Relaxed structures from a DFT study of H on O's site in a stack of monoclinic HfO2(010) between W(110) electrodes with 5.6 more O per nm²

They can include metastable forms and reference structures, such as a clean host or a free molecule. Learned potentials proposed many of the starting structures, and made any amorphous part.

A periodic cell (Hf56O124W75), relaxed in r2SCAN:
255
Lattice="10.59 0 0 -1.6816 10.0883 0 -0.566 0.2273 30.3975" pbc="T T T"
W 2.463 0.886 0.035
W 5.613 6.849 0.026
W 10.424 0.086 0.129
W 2.62 3.507 0.053
W 0.196 5.502 0.085
W 3.02 8.813 0.07
W 6.335 0.455 2.149
W 9.043 1.131 2.2
W 3.903 2.471 2.22
W 6.589 3.141 2.156
W 9.288 3.813 2.193
W 1.393 4.482 2.237
W 4.122 5.159 2.205
W 6.827 5.84 2.153
W -1.075 6.522 2.196
W 1.627 7.167 2.241
W 4.379 7.865 2.156
W 7.087 8.529 2.177
W -0.791 9.194 2.236
W 1.932 9.863 2.192
W 1.16 1.81 2.255
W 2.375 0.783 4.433
W 5.098 1.463 4.402
W 7.795 2.13 4.415
W -0.097 2.804 4.436
W 2.637 3.476 4.439
W 5.357 4.152 4.422
W 8.054 4.817 4.433
W 2.89 6.168 4.415
W 5.602 6.831 4.423
W 8.304 7.51 4.44
W 0.434 8.183 4.437
W 3.148 8.854 4.423
W 5.862 9.527 4.423
W 10.252 0.112 4.457
W 0.16 5.488 4.457
W 1.156 1.808 6.642
W 3.864 2.456 6.628
W 1.381 4.481 6.617
W 4.365 7.843 6.646
W 1.953 9.859 6.642
W 6.324 0.44 6.663
W 9.007 1.114 6.691
W 6.568 3.146 6.661
W 9.258 3.806 6.679
W 4.105 5.13 6.655
W 6.823 5.838 6.67
W -1.073 6.498 6.705
W 1.635 7.153 6.668
W 7.075 8.507 6.715
W -0.802 9.175 6.686
W 10.245 0.135 8.795
W 2.388 0.778 8.82
W 5.121 1.511 8.838
W 0.002 2.75 8.815
W 5.447 6.838 8.759
W 7.767 2.147 8.911
W 2.626 3.443 8.893
W 5.258 4.19 8.853
W 7.986 4.841 8.902
W 0.094 5.368 8.949
W 2.687 6.065 8.86
W 0.485 8.233 8.863
W 3.162 8.815 8.901
W 5.815 9.589 8.948
W 8.367 7.436 9.025
O 4.881 8.248 10.236
O 7.558 9.018 10.222
O -0.742 7.921 10.443
O 7.727 0.842 10.631
O -0.254 1.465 10.599
O 8.164 3.479 10.586
O 5.081 5.49 10.556
O 1.982 8.623 10.588
O 7.702 6.244 10.659
O 2.398 0.709 10.818
O 5.037 1.199 10.835
O 2.427 6.195 10.82
O 3.025 3.386 10.872
O -0.21 5.364 10.939
Hf 1.422 2.255 11.603
Hf 6.615 2.21 11.669
Hf 0.744 7.141 11.672
Hf 5.993 7.098 11.681
Hf 9.338 0.122 12.006
Hf 3.256 4.938 12.149
Hf 8.628 4.991 12.074
Hf 2.269 10.099 12.103
O 6.819 3.955 12.71
O 6.075 8.93 12.65
O 1.57 3.904 12.853
O 0.725 8.861 12.857
O 0.183 1.303 13.116
O 8.107 1.367 13.134
O 4.685 6.324 13.065
O 2.813 1.334 13.248
O 5.498 1.284 13.231
O 7.308 6.347 13.202
O -0.647 6.363 13.186
O 2.005 6.314 13.297
O 3.368 8.89 13.429
O 8.592 8.957 13.43
O 9.476 3.854 13.521
O 4.23 3.84 13.57
Hf -0.283 9.988 14.204
Hf 5.057 9.952 14.157
Hf 5.894 4.926 14.253
Hf 0.572 4.959 14.275
Hf 8.579 7.256 14.644
Hf 4.134 2.144 14.717
Hf 9.421 2.169 14.686
Hf 3.271 7.248 14.677
O 5.027 8.257 15.298
O 0.535 3.219 15.375
O 5.878 3.214 15.365
O -0.328 8.293 15.367
O 2.684 0.765 15.728
O 7.989 0.771 15.663
O 7.141 5.826 15.714
O 5.35 0.747 15.808
O 0.035 0.771 15.782
O -0.82 5.834 15.794
O 1.828 5.82 15.765
O 4.481 5.829 15.755
O 2.345 8.277 16.135
O 7.638 8.274 16.142
O 3.201 3.219 16.168
O 8.496 3.215 16.157
Hf 6.77 2.136 16.83
Hf 1.465 2.151 16.835
Hf 0.6 7.21 16.835
Hf 5.915 7.205 16.818
Hf 3.195 4.957 17.258
Hf 8.491 4.953 17.26
Hf 2.362 10 17.266
Hf 7.659 9.99 17.253
O 1.47 3.891 17.933
O 6.76 3.887 17.927
O 0.624 8.939 17.939
O 5.902 8.946 17.905
O 0.176 1.281 18.304
O 5.472 1.291 18.313
O -0.678 6.335 18.307
O 4.624 6.334 18.285
O 2.823 1.292 18.377
O 8.121 1.282 18.37
O 1.972 6.346 18.376
O 7.267 6.34 18.37
O 9.395 3.888 18.746
O 4.103 3.897 18.754
O 3.266 8.939 18.753
O 8.542 8.938 18.758
Hf 0.541 4.928 19.408
Hf 5.838 4.931 19.408
Hf -0.296 9.982 19.418
Hf 5.004 9.982 19.415
Hf 3.249 7.205 19.846
Hf 4.092 2.158 19.853
Hf 9.387 2.158 19.861
Hf 8.541 7.204 19.857
O 0.524 3.193 20.511
O 5.82 3.205 20.527
O -0.315 8.25 20.518
O 4.997 8.253 20.515
O 2.663 0.745 20.881
O 7.957 0.751 20.9
O 1.814 5.808 20.866
O 7.107 5.818 20.884
O 0.008 0.763 21
O 5.311 0.765 20.985
O -0.829 5.805 20.962
O 4.467 5.817 20.96
O 3.148 3.197 21.308
O 8.447 3.201 21.322
O 2.333 8.249 21.336
O 7.639 8.249 21.369
Hf 1.434 2.125 22.011
Hf 6.73 2.136 22.018
Hf 0.599 7.179 21.994
Hf 5.898 7.204 22.009
Hf 3.175 4.937 22.402
Hf 8.468 4.945 22.431
Hf 2.354 9.978 22.446
Hf 7.626 9.98 22.474
O 1.445 3.869 23.07
O 6.742 3.869 23.111
O 0.602 8.906 23.132
O 5.889 8.921 23.153
O 0.145 1.239 23.55
O 2.798 1.273 23.489
O 5.451 1.265 23.527
O -0.7 6.346 23.473
O 1.97 6.33 23.491
O 4.614 6.346 23.482
O 8.08 1.268 23.562
O 7.26 6.329 23.554
O 4.104 3.889 23.849
O 9.369 3.861 23.863
O 3.255 8.915 23.941
O 8.502 8.913 23.998
Hf 0.521 4.929 24.524
Hf 5.83 4.948 24.552
Hf -0.33 9.902 24.58
Hf 4.956 9.939 24.642
Hf 3.995 2.184 24.997
Hf 3.265 7.158 25.032
Hf 9.289 2.166 25.052
Hf 8.528 7.176 25.108
O 0.397 3.222 25.636
O 5.634 3.314 25.756
O -0.386 8.266 25.843
O 4.935 8.251 25.849
O 1.863 5.763 25.939
O 2.537 0.784 25.958
O 7.142 5.772 26.047
O 7.825 0.781 26.096
O -0.797 5.772 26.062
O 4.499 5.799 26.128
O 5.174 0.893 26.295
O 2.951 3.224 26.34
O 8.203 3.256 26.35
O 2.256 8.306 26.395
O -0.189 0.863 26.483
O 7.486 8.266 26.572
Hf 0.754 7.005 27.136
Hf 6.572 2.327 27.231
Hf 5.956 6.966 27.206
Hf 1.239 2.329 27.256
Hf 2.027 9.997 27.436
Hf 7.372 9.976 27.633
Hf 3.468 4.718 27.679
Hf 8.842 4.757 27.689
O -0.533 3.143 28.278
O 2.399 6.339 28.404
O 2.3 1.033 28.451
O 1.894 3.779 28.485
O -0.265 5.94 28.485
O 7.471 1.009 28.627
O 4.772 3.033 28.554
O 7.647 6.307 28.617
O 0.989 8.562 28.618
O 7.286 3.688 28.696
O 5.036 5.767 28.684
O 5.905 8.357 28.838
O -1.852 9.021 28.994
O 3.375 10.205 29.035
W 4.562 1.756 30.339
W -0.559 2.977 30.253
W 4.782 4.367 30.347
W 7.778 7.662 30.276
W -0.166 8.458 30.32
W 5.362 9.805 30.296
W 7.39 2.329 30.378
W 7.542 5.024 30.352
W 2.343 6.404 30.388
